Relaxed structures from a DFT study of one Pb atom on free-standing pristine monolayer 1H-WS2

They can include metastable forms and reference structures, such as a clean host or a free molecule. Learned potentials proposed many of the starting structures, and made any amorphous part.

A slab (PbS54W27), relaxed in r2SCAN+rVV10:
82
Lattice="14.2655 8.2362 0 -14.2655 8.2362 0 0 0 17" pbc="T T F"
S -1.567 0.904 5.613
S -6.323 3.65 5.613
S -3.154 3.657 5.602
S 0.021 3.657 5.602
S 3.189 3.65 5.613
S -11.077 6.395 5.615
S -7.908 6.395 5.614
S -4.738 6.397 5.614
S -1.567 6.395 5.615
S 1.605 6.397 5.614
S 4.774 6.395 5.614
S 7.944 6.395 5.615
S -12.654 9.139 5.602
S -9.49 9.141 5.614
S -6.322 9.14 5.615
S -3.152 9.139 5.614
S 0.018 9.139 5.614
S 3.188 9.14 5.615
S 6.356 9.141 5.614
S 9.521 9.139 5.602
S -7.906 11.886 5.614
S -4.738 11.884 5.614
S -1.567 11.884 5.613
S 1.604 11.884 5.614
S 4.773 11.886 5.614
S -3.157 14.625 5.602
S 0.024 14.625 5.602
W -3.169 1.829 7.161
W 0.035 1.829 7.161
W -7.908 4.565 7.177
W -4.735 4.565 7.175
W -1.567 4.558 7.173
W 1.601 4.565 7.175
W 4.775 4.565 7.177
W -12.668 7.313 7.173
W -9.492 7.311 7.178
W -6.323 7.31 7.178
W -3.153 7.31 7.177
W 0.019 7.31 7.177
W 3.189 7.31 7.178
W 6.358 7.311 7.177
W 9.534 7.313 7.173
W -11.077 10.053 7.175
W -7.907 10.056 7.178
W -4.736 10.055 7.178
W -1.567 10.054 7.177
W 1.603 10.055 7.178
W 4.773 10.056 7.178
W 7.944 10.053 7.175
W -6.321 12.8 7.177
W -3.153 12.802 7.175
W 0.02 12.802 7.175
W 3.188 12.8 7.177
W -1.567 15.526 7.161
S -1.567 0.904 8.714
S -6.321 3.649 8.739
S -3.152 3.644 8.739
S 0.018 3.644 8.739
S 3.188 3.649 8.739
S -11.082 6.398 8.738
S -7.908 6.395 8.742
S -4.737 6.394 8.74
S -1.567 6.389 8.738
S 1.603 6.394 8.741
S 4.775 6.395 8.742
S 7.948 6.398 8.738
S -12.667 9.143 8.739
S -9.493 9.141 8.741
S -6.322 9.14 8.742
S -3.151 9.139 8.742
S 0.018 9.139 8.742
S 3.188 9.14 8.742
S 6.359 9.141 8.74
S 9.533 9.143 8.739
S -7.906 11.887 8.742
S -4.736 11.886 8.741
S -1.567 11.887 8.739
S 1.602 11.886 8.741
S 4.773 11.887 8.742
S -3.147 14.634 8.739
S 0.013 14.634 8.739
Pb 12.694 9.142 11.398

A slab (PbS54W27), relaxed in r2SCAN+rVV10:
82
Lattice="14.2655 8.2362 0 -14.2655 8.2362 0 0 0 17" pbc="T T F"
S 1.584 0.915 5.612
S -6.342 3.661 5.614
S -3.172 3.661 5.613
S -0.003 3.668 5.601
S 3.171 3.668 5.601
S 6.34 3.661 5.613
S -7.927 6.406 5.614
S -4.757 6.406 5.613
S -1.587 6.407 5.613
S 1.584 6.405 5.614
S 4.755 6.407 5.613
S 7.925 6.406 5.614
S 11.095 6.406 5.614
S -9.504 9.15 5.601
S 12.672 9.15 5.601
S -6.339 9.152 5.613
S -3.171 9.151 5.615
S -0.001 9.15 5.614
S 3.169 9.15 5.614
S 6.339 9.151 5.615
S 9.507 9.152 5.613
S -4.755 11.897 5.614
S -1.587 11.895 5.614
S 1.584 11.895 5.613
S 4.755 11.894 5.613
S -0.006 14.636 5.602
S 3.174 14.636 5.602
W -0.018 1.84 7.16
W 3.186 1.84 7.16
W -4.758 4.576 7.177
W -1.584 4.576 7.174
W 1.584 4.569 7.172
W 4.752 4.576 7.174
W 7.925 4.576 7.177
W -9.517 7.324 7.172
W -6.341 7.322 7.177
W -3.172 7.321 7.178
W -0.002 7.32 7.177
W 3.17 7.32 7.177
W 6.34 7.321 7.178
W 9.509 7.322 7.177
W 12.685 7.324 7.172
W -7.927 10.065 7.174
W -4.756 10.067 7.178
W -1.585 10.065 7.178
W 1.584 10.065 7.177
W 4.753 10.065 7.178
W 7.924 10.067 7.178
W 11.094 10.064 7.174
W -3.17 12.811 7.177
W -0.002 12.813 7.175
W 3.17 12.812 7.175
W 6.338 12.811 7.177
W 1.584 15.538 7.161
S -1.582 0.918 8.738
S 1.584 0.915 8.714
S -6.342 3.662 8.741
S -3.171 3.66 8.738
S -0.001 3.655 8.739
S 3.169 3.655 8.739
S 6.338 3.66 8.738
S -11.101 6.408 8.738
S -7.931 6.409 8.738
S -4.758 6.406 8.741
S -1.586 6.404 8.74
S 1.584 6.4 8.738
S 4.754 6.404 8.74
S 7.925 6.406 8.741
S 11.099 6.409 8.738
S -0.001 9.15 8.741
S 3.168 9.15 8.741
S -9.516 9.154 8.738
S -6.342 9.152 8.74
S -3.171 9.151 8.741
S 6.339 9.151 8.741
S 9.51 9.152 8.74
S -4.756 11.898 8.741
S -1.585 11.897 8.74
S 1.584 11.897 8.739
S 4.753 11.897 8.74
S 0.003 14.645 8.739
Pb 1.589 0.925 11.399

A slab (PbS54W27), relaxed in r2SCAN+rVV10:
82
Lattice="14.2655 8.2362 0 -14.2655 8.2362 0 0 0 17" pbc="T T F"
S 1.517 1.129 5.816
S -7.962 6.4 7.522
S 4.745 6.381 7.501
S 7.926 6.396 7.534
S -11.179 6.455 7.53
S -6.378 9.113 7.513
S -3.202 9.116 7.517
S -0.032 9.124 7.514
S 6.356 9.146 7.499
S 3.158 9.154 7.47
S -7.955 11.869 7.526
S -4.798 11.862 7.508
S -1.622 11.875 7.53
S 1.549 11.895 7.505
S 4.74 11.908 7.479
S -6.317 3.648 7.556
S 3.123 3.639 7.559
S -4.77 6.352 7.565
S -1.619 6.352 7.621
S 1.563 6.394 7.558
S 9.59 9.146 7.64
S -9.556 9.157 7.551
S -3.194 14.614 7.609
S -0.077 14.63 7.616
W 1.057 1.597 7.828
S -3.13 3.589 7.75
S -0.034 3.722 7.755
S -1.355 0.829 7.973
W 4.742 10.07 9.036
W 4.741 4.57 9.099
W -9.55 7.321 9.091
W -6.372 7.299 9.091
W -3.214 7.332 9.124
W -0.017 7.339 9.122
W 6.317 7.312 9.066
W 3.177 7.35 9.055
W -7.934 10.036 9.103
W -4.796 10.033 9.072
W -1.619 10.043 9.079
W 7.898 10.046 9.113
W 1.575 10.057 9.05
W -3.239 12.739 9.105
W -6.373 12.782 9.081
W -0.028 12.763 9.115
W 3.153 12.802 9.058
W 6.312 12.795 9.072
W -4.789 4.561 9.182
W 1.639 4.653 9.209
W 9.468 7.281 9.156
W -10.997 10.099 9.196
W 1.516 15.481 9.151
W -1.662 4.669 9.331
W 11.02 10.026 9.35
W -1.669 15.355 9.302
Pb -0.489 2.105 10.367
S -7.966 6.38 10.637
S 4.746 6.422 10.633
S -12.592 9.057 10.63
S 6.281 9.14 10.629
S -0.004 9.184 10.643
S 3.173 9.176 10.609
S 1.596 11.854 10.629
S 4.727 11.881 10.617
S 3.22 3.695 10.74
S -4.812 6.426 10.695
S 7.847 6.365 10.659
S 1.641 6.545 10.681
S -9.45 9.091 10.735
S -6.356 9.121 10.654
S -3.215 9.169 10.655
S -4.825 11.831 10.652
S -1.626 11.836 10.661
S -7.939 11.877 10.651
S 7.845 11.879 10.681
S 3.166 14.59 10.659
S -1.646 6.57 10.755
S 9.348 9.096 10.764
S -3.338 14.45 10.758
S 0.013 14.507 10.752
S -3.287 3.689 10.854
S 0.086 4.312 11.15
S 12.22 8.68 11.184
